Relaxed structures from a DFT study of these cases:
- Si vacancy in TiSi2 (Fddd)
- Ti vacancy in TiSi2 (Fddd)
- interstitial Si in TiSi2 (Fddd)
- interstitial Ti in TiSi2 (Fddd)
- Ti on Si's site in TiSi2 (Fddd)
- Si on Ti's site in TiSi2 (Fddd)

They can include metastable forms and reference structures, such as a clean host or a free molecule. Learned potentials proposed many of the starting structures, and made any amorphous part.

A periodic cell (Si128Ti63), relaxed in r2SCAN:
191
Lattice="9.5576 8.2293 8.5228 -9.5576 -8.2293 8.5228 9.5576 -8.2293 -8.5228" pbc="T T T"
Si 8.365 -8.948 -6.396
Ti 8.366 -6.175 -6.393
Si 4.777 -11.006 -4.256
Si 7.169 -9.563 -4.262
Si 7.172 -6.891 -4.268
Si 4.787 -5.448 -4.27
Si 9.56 -5.429 -4.27
Ti 11.952 -4.151 -4.237
Si 3.575 -13.051 -2.121
Ti 3.573 -10.287 -2.12
Si 5.973 -8.946 -2.134
Si 3.59 -7.512 -2.147
Si 8.368 -7.5 -2.136
Ti 5.98 -6.17 -2.135
Ti 10.757 -6.156 -2.141
Si 3.588 -4.827 -2.136
Si 8.372 -4.822 -2.141
Si 13.148 -4.832 -2.114
Si 5.981 -3.388 -2.137
Si 10.737 -3.376 -2.135
Si 2.387 -13.659 0.009
Ti 4.753 -12.314 0.016
Si 4.772 -9.564 -0.006
Ti 2.395 -8.193 -0.025
Ti 7.171 -8.22 -0.006
Si 0.002 -6.915 0.009
Si 4.779 -6.882 -0.004
Si 9.563 -6.89 -0.006
Si 11.949 -5.454 0.004
Si 2.391 -5.44 -0.002
Si 7.172 -5.445 -0.005
Ti 0 -4.109 0.001
Ti 4.78 -4.111 -0.005
Ti 9.557 -4.115 0.004
Si 2.389 -2.774 -0.001
Si 7.17 -2.776 -0.005
Si 11.947 -2.781 -0.003
Si 0 -1.34 -0.001
Si 4.778 -1.333 0.001
Si 9.558 -1.334 -0.003
Si 14.334 -1.338 -0.005
Ti 2.389 -0.005 0.001
Ti 7.164 0.003 0.006
Ti 11.947 0 0.004
Ti 16.725 -0.003 -0.005
Si 2.301 -10.93 0.079
Si 0.089 -9.643 0.079
Si 1.195 -13.075 2.131
Si -1.182 -11.632 2.107
Ti 5.954 -10.287 2.131
Si 3.572 -8.941 2.107
Si 8.357 -8.945 2.127
Si 1.195 -7.498 2.131
Si 5.96 -7.517 2.126
Ti -1.191 -6.169 2.132
Ti 3.581 -6.169 2.13
Ti 8.361 -6.173 2.127
Si 1.195 -4.858 2.131
Si 5.973 -4.841 2.125
Si 10.752 -4.833 2.131
Si -1.192 -3.396 2.135
Si 3.582 -3.396 2.127
Si 8.364 -3.393 2.131
Si 13.141 -3.393 2.13
Ti 1.195 -2.057 2.131
Ti 5.975 -2.057 2.131
Ti 10.752 -2.057 2.131
Ti 15.529 -2.057 2.131
Si 3.582 -0.719 2.135
Si 8.364 -0.722 2.13
Si 13.141 -0.722 2.131
Si 1.195 0.743 2.131
Si 5.973 0.726 2.137
Si 10.752 0.719 2.131
Si 15.532 0.726 2.125
Ti 3.581 2.054 2.132
Ti 8.361 2.058 2.135
Si 3.572 -11.632 2.155
Si -1.182 -8.941 2.155
Ti -2.363 -12.314 4.245
Si 0.089 -10.93 4.183
Si 2.301 -9.643 4.183
Ti 4.753 -8.259 4.245
Si 4.772 -11.01 4.267
Si -2.383 -9.564 4.267
Si 7.169 -9.572 4.255
Ti -4.782 -8.22 4.267
Ti -0.005 -8.193 4.286
Si -2.389 -6.882 4.265
Si 2.387 -6.915 4.253
Si 7.16 -6.896 4.253
Si 4.775 -5.453 4.255
Si 9.556 -5.454 4.258
Si -4.783 -5.445 4.266
Si -0.001 -5.44 4.263
Ti -2.39 -4.111 4.266
Ti 2.389 -4.109 4.26
Ti 7.164 -4.118 4.256
Ti 11.947 -4.115 4.257
Si 0 -2.774 4.263
Si 4.778 -2.781 4.261
Si 9.558 -2.781 4.265
Si 2.389 -1.34 4.263
Si 7.17 -1.338 4.266
Si 11.947 -1.334 4.265
Ti 0 -0.005 4.26
Ti 4.78 -0.003 4.266
Ti 9.557 0 4.257
Ti 14.341 0.003 4.256
Si 2.391 1.325 4.263
Si 7.172 1.33 4.266
Si 11.949 1.339 4.258
Si 4.779 2.767 4.265
Si 9.563 2.775 4.267
Ti 7.171 4.105 4.267
Ti -5.973 -10.284 6.391
Ti -1.184 -10.287 6.381
Ti 3.573 -10.286 6.381
Si 1.21 -8.968 6.387
Si 5.966 -8.956 6.386
Si -3.583 -8.946 6.396
Si -5.979 -7.5 6.397
Si -1.201 -7.512 6.409
Si 3.575 -7.522 6.382
Si 8.359 -7.517 6.387
Ti -3.59 -6.17 6.397
Ti 1.19 -6.188 6.382
Ti 5.967 -6.174 6.388
Ti 10.748 -6.156 6.403
Si -1.199 -4.827 6.397
Si 3.579 -4.844 6.387
Si 8.357 -4.832 6.376
Si -3.592 -3.388 6.398
Si 1.195 -3.397 6.393
Si 5.974 -3.398 6.389
Si 10.768 -3.376 6.397
Ti -1.196 -2.054 6.394
Ti 3.585 -2.06 6.394
Ti 8.374 -2.057 6.403
Si 1.195 -0.717 6.393
Si 5.981 -0.727 6.398
Si 10.737 -0.739 6.397
Si 3.588 0.712 6.397
Si 8.372 0.708 6.402
Ti 10.757 2.041 6.403
Ti 5.98 2.055 6.397
Si 8.368 3.385 6.397
Si 5.973 4.831 6.396
Si 10.752 4.832 6.391
Ti 8.362 6.169 6.391
Si -4.782 -6.891 8.529
Si -0.002 -6.89 8.526
Si 4.775 -6.899 8.518
Si 9.556 -6.904 8.521
Si 2.384 -5.454 8.517
Si 7.168 -5.462 8.519
Si -2.398 -5.448 8.531
Ti 9.552 -4.151 8.498
Ti -0.006 -4.111 8.526
Ti 4.776 -4.124 8.517
Si -2.388 -2.772 8.529
Si 2.39 -2.78 8.525
Si 7.175 -2.78 8.517
Si -0.001 -1.335 8.525
Si 4.778 -1.343 8.529
Ti 2.395 -0.004 8.526
Ti 7.194 -0.03 8.539
Si 4.787 1.333 8.531
Si 7.172 2.776 8.529
Ti 4.783 4.111 8.529
Si 7.169 5.448 8.524
Ti 3.586 -6.171 10.65
Si 5.987 -4.827 10.649
Si 3.59 -3.398 10.649
Si -3.598 -4.827 10.658
Si 1.195 -4.834 10.654
Si -1.201 -3.398 10.658
Ti 1.195 -2.057 10.654
Ti 5.993 -2.057 10.654
Si 3.59 -0.716 10.658
Si 1.195 0.719 10.654
Si 5.987 0.712 10.658
Ti 3.586 2.056 10.658
Si 5.974 3.388 10.66
Ti 2.395 -4.111 12.781
Si -0.001 -2.78 12.782
Si 4.778 -2.772 12.778
Si 2.39 -1.335 12.782
Ti -0.006 -0.004 12.781
Si 2.384 1.34 12.79
Si 1.195 -0.717 14.914

A periodic cell (Si127Ti64), relaxed in r2SCAN:
191
Lattice="9.5576 8.2293 8.5228 -9.5576 -8.2293 8.5228 9.5576 -8.2293 -8.5228" pbc="T T T"
Si 8.426 -8.908 -6.408
Si 4.784 -11.005 -4.262
Si 7.187 -9.564 -4.27
Ti 4.778 -8.229 -4.262
Ti 9.575 -8.207 -4.268
Si 7.163 -6.895 -4.262
Si 9.586 -5.491 -4.288
Ti 7.167 -4.122 -4.267
Ti 11.949 -4.121 -4.267
Si 3.579 -13.068 -2.121
Ti 3.583 -10.292 -2.128
Si 5.976 -8.955 -2.135
Si 3.583 -7.512 -2.131
Si 8.366 -7.507 -2.136
Ti 5.973 -6.175 -2.131
Ti 10.755 -6.163 -2.116
Si 3.583 -4.834 -2.132
Si 8.368 -4.838 -2.141
Si 13.147 -4.831 -2.13
Si 5.973 -3.398 -2.133
Si 10.756 -3.396 -2.133
Ti 3.581 -2.06 -2.13
Ti 8.364 -2.063 -2.133
Si 2.361 -13.721 0.026
Ti -0.002 -12.351 0.006
Si 2.388 -11.019 0.001
Si 0.001 -9.57 0.003
Si 4.778 -9.569 0.001
Ti 2.39 -8.231 0
Ti 7.167 -8.229 -0.002
Si 0.001 -6.894 0
Si 4.778 -6.898 -0.001
Si 9.557 -6.892 0.002
Si 2.39 -5.454 -0.001
Si 7.17 -5.449 -0.004
Si 11.952 -5.45 0.005
Ti 0.004 -4.114 0.006
Ti 4.778 -4.118 -0.003
Ti 9.557 -4.117 -0.003
Si 2.389 -2.781 0
Si 7.163 -2.775 0.001
Si 11.949 -2.777 0
Si 0.021 -1.296 0.018
Si 4.76 -1.335 0.009
Si 9.557 -1.34 -0.001
Si 14.336 -1.338 0
Ti 7.169 0 0
Ti 11.945 -0.002 -0.001
Ti 16.717 -0.007 -0.004
Ti -1.214 -14.403 2.125
Si 1.195 -13.136 2.131
Si -1.193 -11.632 2.132
Si 3.582 -11.632 2.13
Ti 1.195 -10.303 2.131
Ti 5.974 -10.287 2.132
Si -1.193 -8.955 2.131
Si 3.582 -8.955 2.13
Si 8.362 -8.948 2.13
Si 1.195 -7.512 2.131
Si 5.973 -7.509 2.13
Ti -1.194 -6.174 2.133
Ti 3.583 -6.174 2.129
Ti 8.36 -6.171 2.13
Si 1.195 -4.856 2.131
Si 5.972 -4.833 2.127
Si 10.752 -4.832 2.131
Si -1.193 -3.389 2.134
Si 3.582 -3.389 2.127
Si 8.363 -3.395 2.128
Si 13.142 -3.395 2.133
Ti 1.195 -2.081 2.131
Ti 10.752 -2.056 2.131
Ti 5.962 -2.047 2.131
Ti 15.543 -2.047 2.13
Si 3.521 -0.678 2.147
Si 8.363 -0.721 2.131
Si 13.141 -0.721 2.13
Si 5.976 0.717 2.132
Si 10.752 0.72 2.131
Si 15.529 0.717 2.13
Ti 3.604 2.056 2.136
Ti 8.365 2.056 2.131
Ti 13.139 2.056 2.13
Si 2.368 -1.296 4.243
Si 0.001 -11.019 4.261
Si 4.781 -11.006 4.263
Si -2.388 -9.569 4.261
Si 2.388 -9.57 4.258
Si 7.171 -9.564 4.263
Ti -4.778 -8.229 4.263
Ti 0 -8.231 4.261
Ti 4.778 -8.23 4.261
Ti 9.554 -8.226 4.256
Si -2.389 -6.898 4.263
Si 2.389 -6.894 4.261
Si 7.166 -6.891 4.26
Si -0.001 -5.454 4.263
Si -4.78 -5.449 4.266
Si 4.775 -5.444 4.257
Si 9.552 -5.45 4.257
Ti -2.389 -4.118 4.264
Ti 2.386 -4.114 4.256
Ti 7.164 -4.112 4.258
Ti 11.948 -4.117 4.264
Si 0 -2.781 4.261
Si 4.774 -2.778 4.258
Si 9.556 -2.777 4.262
Si 7.169 -1.338 4.261
Si 11.948 -1.34 4.263
Ti 4.788 -0.007 4.265
Ti 9.56 -0.002 4.263
Si 2.39 1.323 4.277
Si 7.173 1.341 4.263
Si 11.946 1.337 4.261
Si 4.783 2.771 4.266
Si 9.558 2.78 4.262
Si 14.333 2.774 4.26
Ti 7.17 4.116 4.267
Ti 3.586 -10.285 6.391
Si -3.587 -8.955 6.396
Si 1.194 -8.953 6.391
Si 5.973 -8.946 6.389
Si -5.977 -7.507 6.398
Si -1.193 -7.512 6.392
Si 3.582 -7.508 6.391
Si 8.371 -7.495 6.4
Ti -3.584 -6.175 6.393
Ti 1.195 -6.172 6.393
Ti 5.967 -6.167 6.386
Ti 10.75 -6.163 6.377
Si -1.194 -4.834 6.393
Si 3.579 -4.832 6.388
Si 8.358 -4.831 6.392
Si -3.584 -3.398 6.395
Si 1.193 -3.389 6.388
Si 5.969 -3.391 6.387
Si 10.749 -3.396 6.395
Ti -1.192 -2.06 6.391
Ti 8.361 -2.056 6.393
Ti 3.578 -2.046 6.382
Si 1.19 -0.716 6.402
Si 5.974 -0.716 6.396
Si 10.753 -0.724 6.393
Si 3.576 0.734 6.385
Si 8.365 0.721 6.393
Ti 5.98 2.062 6.398
Ti 10.752 2.057 6.392
Si 8.368 3.397 6.396
Si 5.978 4.838 6.397
Si 10.754 4.84 6.396
Ti 8.369 6.183 6.402
Ti -7.186 -8.207 8.529
Si -4.774 -6.895 8.524
Si 0.001 -6.892 8.523
Si 4.774 -6.888 8.521
Si 9.557 -6.906 8.507
Si -2.386 -5.455 8.524
Si 7.164 -5.459 8.518
Si 2.388 -5.45 8.522
Ti -4.778 -4.122 8.529
Ti 0.001 -4.112 8.522
Ti 4.777 -4.113 8.518
Si -2.387 -2.779 8.526
Si 2.389 -2.774 8.52
Si 7.166 -2.777 8.521
Si -0.001 -1.337 8.524
Si 4.776 -1.334 8.522
Ti 2.393 0.004 8.529
Ti 7.169 0 8.524
Si 4.781 1.339 8.524
Si 7.172 2.785 8.527
Ti 4.783 4.118 8.526
Si 7.173 5.451 8.527
Si -3.569 -4.829 10.657
Si 1.195 -4.835 10.654
Si 5.959 -4.829 10.65
Si -1.191 -3.393 10.656
Si 3.58 -3.393 10.651
Ti 1.195 -2.056 10.654
Ti 5.973 -2.058 10.652
Si 3.585 -0.719 10.655
Si 1.195 0.721 10.654
Si 5.974 0.72 10.654
Ti 3.587 2.058 10.654
Si 5.975 3.396 10.657
Ti 2.388 -4.112 12.785
Si 0.001 -2.774 12.787
Si 4.777 -2.779 12.781
Si 2.39 -1.337 12.783
Si 2.39 1.337 12.782
Si 1.199 -0.716 14.905

A periodic cell (Si127Ti65), relaxed in r2SCAN:
192
Lattice="9.5576 8.2293 8.5228 -9.5576 -8.2293 8.5228 9.5576 -8.2293 -8.5228" pbc="T T T"
Si 8.387 -8.937 -6.351
Si 9.59 -5.527 -4.281
Ti 7.172 -4.124 -4.265
Ti 11.949 -4.106 -4.252
Si 7.159 -9.571 -4.247
Ti 9.519 -8.241 -4.163
Si 7.16 -6.902 -4.244
Si 3.585 -13.063 -2.13
Ti 3.582 -10.289 -2.129
Si 5.963 -8.945 -2.12
Si 3.579 -7.509 -2.128
Si 8.346 -7.492 -2.088
Ti 5.965 -6.167 -2.124
Ti 10.746 -6.157 -2.091
Si 3.581 -4.834 -2.135
Si 8.362 -4.834 -2.132
Si 13.144 -4.825 -2.115
Si 5.978 -3.395 -2.133
Si 10.75 -3.39 -2.129
Ti 8.365 -2.06 -2.133
Si 2.357 -13.757 0.02
Si 2.391 -11.011 -0.003
Si 0.003 -9.567 0.002
Si 4.773 -9.573 0.006
Ti 2.388 -8.231 0
Ti 7.159 -8.235 0.015
Si 0.003 -6.893 0
Si 4.775 -6.9 0.002
Si 9.556 -6.893 0.019
Si 2.392 -5.456 -0.001
Si 7.17 -5.453 0
Si 11.952 -5.447 0.013
Ti 0.004 -4.098 0.007
Ti 4.784 -4.123 -0.008
Ti 9.557 -4.116 0.002
Si 2.407 -2.797 -0.021
Si 7.169 -2.778 0.001
Si 11.949 -2.773 0
Si 0.047 -1.279 0.034
Si 4.788 -1.342 -0.014
Si 9.56 -1.338 -0.002
Si 14.337 -1.334 0.003
Ti 11.948 0.001 0
Ti 16.726 -0.006 0.002
Ti -1.232 -14.395 2.115
Si 1.195 -13.101 2.131
Si -1.191 -11.633 2.13
Si 3.581 -11.633 2.131
Ti 1.195 -10.313 2.131
Ti 5.973 -10.288 2.137
Si -1.191 -8.951 2.129
Si 3.58 -8.951 2.132
Si 8.36 -8.95 2.135
Si 1.195 -7.52 2.131
Si 5.969 -7.509 2.137
Ti -1.192 -6.178 2.133
Ti 3.582 -6.178 2.128
Ti 8.358 -6.171 2.133
Si 1.195 -4.864 2.131
Si 5.973 -4.836 2.125
Si 10.752 -4.829 2.131
Si -1.209 -3.386 2.139
Si 3.599 -3.386 2.122
Si 8.365 -3.395 2.13
Si 13.14 -3.395 2.132
Ti 1.195 -2.158 2.131
Ti 10.752 -2.056 2.131
Ti 5.964 -2.049 2.128
Ti 15.541 -2.049 2.133
Si 3.56 -0.707 2.09
Si 8.365 -0.721 2.129
Si 13.139 -0.721 2.133
Ti 1.195 0.613 2.131
Si 5.97 0.715 2.122
Si 10.752 0.72 2.131
Si 15.534 0.715 2.139
Ti 3.621 2.064 2.146
Ti 8.364 2.058 2.131
Ti 13.14 2.058 2.13
Si 9.552 -5.447 4.248
Si 2.343 -1.279 4.227
Si -0.002 -11.011 4.264
Si 4.779 -11.007 4.263
Si -2.384 -9.573 4.255
Si 2.386 -9.567 4.259
Si 7.171 -9.566 4.269
Ti 0.001 -8.231 4.261
Ti 4.775 -8.23 4.264
Ti 9.552 -8.224 4.25
Si -2.386 -6.9 4.26
Si 2.387 -6.893 4.261
Si 7.162 -6.889 4.257
Si -0.002 -5.456 4.263
Si 4.775 -5.447 4.256
Ti -2.395 -4.123 4.27
Ti 2.385 -4.098 4.254
Ti 7.163 -4.11 4.255
Ti 11.947 -4.116 4.26
Si -0.018 -2.797 4.283
Si 4.78 -2.784 4.258
Si 9.555 -2.773 4.261
Si 14.335 -2.778 4.261
Si 7.168 -1.334 4.259
Si 11.944 -1.338 4.263
Ti 4.779 -0.006 4.259
Ti 9.556 0.001 4.262
Ti 14.329 -0.001 4.265
Si 7.166 1.339 4.262
Si 11.945 1.338 4.261
Si 2.386 1.367 4.318
Si 4.775 2.772 4.287
Si 9.556 2.781 4.262
Si 14.336 2.778 4.257
Ti 7.171 4.115 4.268
Si -5.957 -7.492 6.35
Ti -5.969 -10.282 6.376
Ti 3.585 -10.284 6.392
Si -3.574 -8.945 6.381
Si 1.195 -8.949 6.391
Si 5.973 -8.946 6.396
Si -1.19 -7.509 6.39
Si 3.583 -7.504 6.393
Si 8.367 -7.503 6.39
Ti -3.575 -6.167 6.385
Ti 1.196 -6.171 6.393
Ti 5.971 -6.169 6.384
Ti 10.759 -6.157 6.353
Si -1.192 -4.834 6.397
Si 3.578 -4.831 6.386
Si 8.361 -4.825 6.377
Si -3.588 -3.395 6.395
Si 1.195 -3.389 6.395
Si 5.971 -3.391 6.386
Si 10.755 -3.39 6.39
Ti -1.199 -2.052 6.408
Ti 8.362 -2.055 6.392
Ti 3.576 -2.044 6.375
Si 1.204 -0.712 6.425
Si 5.974 -0.717 6.389
Si 10.752 -0.72 6.393
Si 3.58 0.727 6.395
Si 8.364 0.725 6.391
Ti 5.976 2.06 6.4
Ti 10.751 2.058 6.391
Si 8.369 3.398 6.399
Si 5.976 4.838 6.398
Si 10.752 4.841 6.389
Ti 8.371 6.185 6.409
Ti -7.13 -8.241 8.424
Ti -2.382 -8.231 8.519
Si -4.77 -6.902 8.505
Si 0.002 -6.891 8.523
Si 4.781 -6.891 8.522
Si 9.561 -6.862 8.466
Si -2.389 -5.452 8.527
Si 7.172 -5.457 8.497
Si 2.391 -5.448 8.522
Ti -4.783 -4.124 8.526
Ti 0.001 -4.112 8.526
Ti 4.776 -4.114 8.516
Ti 9.556 -4.106 8.513
Si -2.393 -2.783 8.532
Si 2.392 -2.773 8.52
Si 7.168 -2.777 8.521
Si -0.002 -1.335 8.535
Si 4.776 -1.337 8.515
Ti 2.395 0.005 8.534
Ti 7.172 -0.001 8.52
Si 4.785 1.34 8.528
Si 7.172 2.782 8.529
Ti 4.784 4.119 8.53
Si 7.167 5.445 8.526
Si 5.979 -4.844 10.642
Si 3.584 -3.396 10.648
Ti 5.974 -2.059 10.648
Si 3.587 -0.721 10.649
Si 5.978 0.721 10.647
Si -3.59 -4.844 10.665
Si 1.195 -4.837 10.654
Si -1.195 -3.396 10.659
Ti 1.195 -2.06 10.654
Si 1.195 0.716 10.654
Ti 3.589 2.058 10.652
Si 5.974 3.393 10.659
Ti 2.388 -4.112 12.781
Si -0.003 -2.773 12.787
Si 4.782 -2.783 12.775
Si 2.391 -1.335 12.772
Ti 4.788 -0.005 12.769
Si 2.391 1.336 12.766
Si 4.777 2.777 12.784
Si 1.185 -0.712 14.882

A periodic cell (Si129Ti63), relaxed in r2SCAN:
192
Lattice="9.5576 8.2293 8.5228 -9.5576 -8.2293 8.5228 9.5576 -8.2293 -8.5228" pbc="T T T"
Si 8.361 -8.948 -6.393
Ti 8.366 -6.188 -6.393
Si 4.776 -11.007 -4.254
Si 7.166 -9.565 -4.261
Ti 4.775 -8.226 -4.255
Si 7.169 -6.894 -4.261
Si 9.558 -5.455 -4.266
Si 4.786 -5.447 -4.262
Ti 11.949 -4.146 -4.238
Si 3.576 -13.058 -2.128
Ti 3.566 -10.289 -2.118
Si 5.974 -8.946 -2.134
Si 3.572 -7.515 -2.115
Si 8.366 -7.506 -2.132
Ti 5.974 -6.176 -2.129
Ti 10.756 -6.161 -2.136
Si 3.585 -4.837 -2.135
Si 8.371 -4.829 -2.133
Si 13.147 -4.841 -2.116
Si 5.981 -3.391 -2.135
Si 10.751 -3.378 -2.114
Ti 13.142 -2.065 -2.122
Si 2.389 -13.684 0.005
Ti 4.753 -12.323 0.012
Si 2.334 -11.043 0.025
Si 4.781 -9.572 -0.018
Ti 2.358 -8.231 0.043
Ti 7.165 -8.222 -0.003
Si 4.778 -6.88 0.005
Si 9.56 -6.895 -0.002
Si 11.946 -5.453 0.005
Si 2.386 -5.435 -0.006
Si 7.169 -5.442 -0.004
Ti 4.778 -4.11 -0.004
Ti 9.556 -4.119 0.008
Si 2.391 -2.769 -0.001
Si 7.171 -2.778 -0.007
Si 11.949 -2.784 0.008
Si 4.781 -1.336 -0.001
Si 9.554 -1.337 0.001
Si 14.338 -1.334 0.005
Ti 2.391 -0.011 -0.002
Ti 11.946 -0.001 0.005
Ti 16.726 0 0
Si 1.195 -13.128 2.131
Si -1.227 -11.699 2.095
Ti 5.944 -10.289 2.133
Si 1.195 -9.706 2.131
Si 3.698 -8.864 2.104
Si 8.359 -8.947 2.126
Si 5.985 -7.49 2.137
Si 1.195 -7.234 2.131
Ti -1.191 -6.154 2.126
Ti 3.58 -6.154 2.135
Ti 8.361 -6.171 2.128
Si 1.195 -4.756 2.131
Si 5.973 -4.834 2.127
Si 10.752 -4.834 2.131
Si -1.199 -3.385 2.131
Si 3.588 -3.385 2.131
Si 8.361 -3.391 2.128
Si 13.143 -3.391 2.133
Ti 5.976 -2.057 2.127
Ti 10.752 -2.056 2.131
Ti 15.529 -2.057 2.135
Ti 1.195 -2.041 2.131
Si 3.586 -0.719 2.131
Si 8.362 -0.723 2.127
Si 13.143 -0.723 2.135
Si 1.195 0.735 2.131
Si 5.975 0.72 2.126
Si 10.752 0.722 2.131
Si 15.529 0.72 2.135
Ti 3.581 2.041 2.131
Ti 8.361 2.057 2.129
Ti 13.143 2.057 2.133
Si 3.616 -11.699 2.166
Si -1.309 -8.864 2.157
Ti -2.363 -12.323 4.25
Si 0.055 -11.043 4.237
Ti 0.032 -8.231 4.218
Si 4.786 -11.019 4.28
Si -2.392 -9.572 4.279
Si 2.406 -9.587 4.277
Si 7.174 -9.57 4.256
Ti -4.776 -8.222 4.264
Ti 4.774 -8.241 4.267
Si -2.388 -6.88 4.256
Si 2.412 -6.891 4.279
Si 7.17 -6.894 4.264
Si 9.559 -5.453 4.256
Si -4.78 -5.442 4.266
Si 0.003 -5.435 4.268
Si 4.781 -5.441 4.265
Ti -2.388 -4.11 4.266
Ti 2.393 -4.1 4.269
Ti 7.167 -4.115 4.256
Ti 11.949 -4.119 4.253
Si -0.002 -2.769 4.263
Si 4.779 -2.774 4.259
Si 9.555 -2.784 4.254
Si 2.392 -1.338 4.265
Si 7.167 -1.334 4.256
Si 11.95 -1.337 4.261
Ti -0.001 -0.011 4.263
Ti 4.779 0 4.261
Ti 9.559 -0.001 4.257
Si 2.388 1.324 4.265
Si 7.168 1.331 4.257
Si 11.947 1.335 4.263
Si 4.78 2.766 4.263
Si 9.561 2.776 4.261
Ti 7.17 4.105 4.265
Ti -5.968 -10.286 6.389
Ti -1.176 -10.289 6.38
Si 1.195 -8.969 6.39
Si 5.976 -8.961 6.396
Si -3.585 -8.946 6.396
Si -5.977 -7.506 6.393
Si -1.183 -7.515 6.376
Si 3.587 -7.517 6.403
Si 8.363 -7.52 6.391
Ti -3.584 -6.176 6.39
Ti 1.196 -6.18 6.389
Ti 5.969 -6.177 6.394
Ti 10.749 -6.161 6.397
Si -1.196 -4.837 6.396
Si 3.579 -4.84 6.394
Si 8.357 -4.841 6.378
Si -3.592 -3.391 6.396
Si 1.191 -3.396 6.396
Si 5.966 -3.403 6.384
Si 10.753 -3.378 6.376
Ti -1.2 -2.057 6.395
Ti 3.584 -2.063 6.394
Ti 8.363 -2.065 6.384
Si 1.194 -0.72 6.395
Si 5.971 -0.732 6.388
Si 10.752 -0.74 6.394
Si 3.584 0.709 6.394
Si 8.36 0.712 6.381
Ti 10.751 2.049 6.395
Ti 5.978 2.053 6.391
Si 8.368 3.389 6.39
Si 5.981 4.826 6.4
Si 10.756 4.834 6.388
Ti 8.363 6.166 6.391
Ti -2.386 -8.226 8.516
Si -4.779 -6.894 8.523
Si 0 -6.894 8.521
Si 4.779 -6.898 8.527
Si 9.559 -6.905 8.519
Si 2.386 -5.453 8.523
Si 7.167 -5.464 8.522
Si -2.396 -5.447 8.523
Ti -0.006 -4.113 8.527
Ti 4.777 -4.124 8.519
Ti 9.556 -4.146 8.499
Si -2.388 -2.779 8.532
Si 2.39 -2.78 8.525
Si 7.161 -2.79 8.504
Si 9.541 -1.357 8.507
Si -0.004 -1.336 8.525
Si 4.773 -1.341 8.529
Ti 2.393 -0.004 8.526
Ti 7.173 -0.012 8.518
Si 4.777 1.335 8.52
Si 9.535 1.338 8.505
Si 7.166 2.789 8.519
Ti 4.78 4.114 8.528
Ti 9.554 4.129 8.515
Si 7.168 5.456 8.525
Si 9.555 6.891 8.519
Si 3.589 -3.401 10.649
Si 5.962 0.739 10.647
Si -3.592 -4.839 10.656
Si 1.195 -4.835 10.654
Si 5.982 -4.839 10.651
Si -1.199 -3.401 10.658
Ti 1.195 -2.058 10.654
Ti 6.003 -2.059 10.652
Si 3.588 -0.717 10.658
Si 1.195 0.72 10.654
Ti 3.586 2.058 10.656
Si 5.974 3.395 10.657
Ti 2.395 -4.113 12.78
Si 0 -2.78 12.782
Si 4.777 -2.779 12.775
Si 2.393 -1.336 12.782
Ti -0.003 -0.004 12.781
Si 2.387 1.335 12.786
Si 1.196 -0.72 14.912
